Relaxed crystal structures

ZnSiAs2 (P-42c), relaxed in HSE06:
{"group": "P-42c", "cell": {"a": 5.623, "c": 10.951}, "sites": [["Zn", "2e", 0, 0, 0], ["Zn", "2d", 0, 0.5, 0.25], ["Si", "2f", 0.5, 0.5, 0], ["Si", "2b", 0.5, 0, 0.25], ["As", "8n", 0.2603, 0.2451, 0.1242]]}

CdZnSi2As4 (P2221), relaxed in HSE06:
{"group": "P222_1", "cell": {"a": 11.551, "b": 5.766, "c": 10.969}, "sites": [["Zn", "4e", 0.124, 0.2509, 0.3758], ["Cd", "4e", 0.375, 0.247, 0.1255], ["Si", "4e", 0.1182, 0.2517, 0.8751], ["Si", "4e", 0.3676, 0.2491, 0.6255], ["As", "2a", 0.005, 0, 0], ["As", "2a", 0.5248, 0, 0], ["As", "2b", 0.2283, 0.5, 0], ["As", "2b", 0.7441, 0.5, 0], ["As", "2c", 0, 0.5122, 0.25], ["As", "2d", 0.5, 0.5446, 0.25], ["As", "4e", 0.2402, 0.972, 0.2529]]}
